Relaxed structures from a DFT study of C2H2 adsorbed on Mo(321)

They can include metastable forms and reference structures, such as a clean host or a free molecule. Learned potentials proposed many of the starting structures, and made any amorphous part.

A slab (C2H2Mo66), relaxed in rev-vdW-DF2 with the first 30 atoms held:
70
Lattice="9.9571 0 0 -1.9914 11.1768 0 0 0 22.5" pbc="T T F"
Mo 0 0 6
Mo 7.966 1.863 6
Mo 5.974 3.726 6
Mo 3.983 5.588 6
Mo 1.991 7.451 6
Mo 0 9.314 6
Mo 2.987 0.532 6.841
Mo 0.996 2.395 6.841
Mo 8.961 4.258 6.841
Mo 6.97 6.121 6.841
Mo 4.978 7.983 6.841
Mo 2.987 9.846 6.841
Mo 5.974 1.065 7.683
Mo 3.983 2.927 7.683
Mo 1.991 4.79 7.683
Mo 0 6.653 7.683
Mo 7.966 8.516 7.683
Mo 5.974 10.379 7.683
Mo 8.961 1.597 8.525
Mo 6.97 3.46 8.525
Mo 4.978 5.322 8.525
Mo 2.987 7.185 8.525
Mo 0.996 9.048 8.525
Mo -0.996 10.911 8.525
Mo 3.983 0.266 9.366
Mo 1.991 2.129 9.366
Mo 0 3.992 9.366
Mo 7.966 5.854 9.366
Mo 5.974 7.717 9.366
Mo 3.983 9.58 9.366
Mo 6.991 0.794 10.221
Mo 4.997 2.649 10.213
Mo 3.007 4.514 10.216
Mo 1.016 6.37 10.225
Mo -0.975 8.241 10.212
Mo 6.992 10.106 10.214
Mo 7.994 3.17 11.048
Mo 0.036 1.314 11.084
Mo 6.013 5.027 11.075
Mo 4.017 6.897 11.067
Mo 2.026 8.752 11.068
Mo 0.039 10.626 11.063
Mo 3.032 1.848 11.911
Mo 1.029 3.704 11.924
Mo -0.973 5.562 11.907
Mo 7.011 7.433 11.9
Mo 5.013 9.285 11.897
Mo 3.026 11.148 11.906
Mo 7.984 0.516 12.756
Mo 6.023 2.385 12.767
Mo 4.049 4.261 12.764
Mo 2.017 6.09 12.783
Mo 0.025 7.979 12.766
Mo 7.986 9.842 12.765
Mo 0.994 1.058 13.543
Mo 6.96 4.829 13.484
Mo 4.941 6.685 13.49
Mo 2.948 8.514 13.487
Mo 0.983 10.407 13.479
Mo 8.913 2.928 13.563
Mo 3.977 1.593 14.222
Mo 1.986 3.407 14.25
Mo 7.956 7.186 14.229
Mo 5.942 9.017 14.211
Mo 3.975 10.872 14.209
Mo -0.051 5.367 14.261
C 0.321 2.189 15.267
C 0.071 3.578 15.489
H 0.198 1.49 16.111
H -0.257 3.879 16.501

A slab (C2H2Mo66), relaxed in rev-vdW-DF2 with the first 30 atoms held:
70
Lattice="9.9571 0 0 -1.9914 11.1768 0 0 0 22.5" pbc="T T F"
Mo 0 0 6
Mo 7.966 1.863 6
Mo 5.974 3.726 6
Mo 3.983 5.588 6
Mo 1.991 7.451 6
Mo 0 9.314 6
Mo 2.987 0.532 6.841
Mo 0.996 2.395 6.841
Mo 8.961 4.258 6.841
Mo 6.97 6.121 6.841
Mo 4.978 7.983 6.841
Mo 2.987 9.846 6.841
Mo 5.974 1.065 7.683
Mo 3.983 2.927 7.683
Mo 1.991 4.79 7.683
Mo 0 6.653 7.683
Mo 7.966 8.516 7.683
Mo 5.974 10.379 7.683
Mo 8.961 1.597 8.525
Mo 6.97 3.46 8.525
Mo 4.978 5.322 8.525
Mo 2.987 7.185 8.525
Mo 0.996 9.048 8.525
Mo -0.996 10.911 8.525
Mo 3.983 0.266 9.366
Mo 1.991 2.129 9.366
Mo 0 3.992 9.366
Mo 7.966 5.854 9.366
Mo 5.974 7.717 9.366
Mo 3.983 9.58 9.366
Mo 6.987 0.78 10.204
Mo 5.003 2.648 10.223
Mo 3.01 4.52 10.206
Mo 1.012 6.377 10.213
Mo -0.977 8.239 10.208
Mo 6.988 10.111 10.238
Mo 0.039 1.304 11.08
Mo 8.006 3.159 11.079
Mo 6.017 5.03 11.064
Mo 4.02 6.89 11.066
Mo 2.026 8.754 11.061
Mo 0.043 10.627 11.07
Mo 3.039 1.855 11.887
Mo 1.036 3.693 11.915
Mo -0.956 5.574 11.899
Mo 7.004 7.419 11.914
Mo 5.012 9.283 11.908
Mo 3.027 11.157 11.916
Mo 7.942 0.536 12.817
Mo 5.993 2.389 12.767
Mo 4.013 4.255 12.778
Mo 2.016 6.106 12.761
Mo 0.026 7.974 12.775
Mo 8.018 9.815 12.761
Mo 8.951 2.984 13.531
Mo 6.945 4.805 13.484
Mo 4.926 6.662 13.5
Mo 2.975 8.51 13.489
Mo 0.997 10.378 13.469
Mo 0.956 1.043 13.558
Mo 3.913 1.595 14.211
Mo 1.994 3.455 14.225
Mo -0.01 5.328 14.222
Mo 7.923 7.125 14.233
Mo 5.974 9.026 14.233
Mo 3.859 10.877 14.244
C 7.297 10.941 14.552
C 9.001 1.171 14.731
H 7.278 10.335 15.51
H 8.657 1.48 15.732
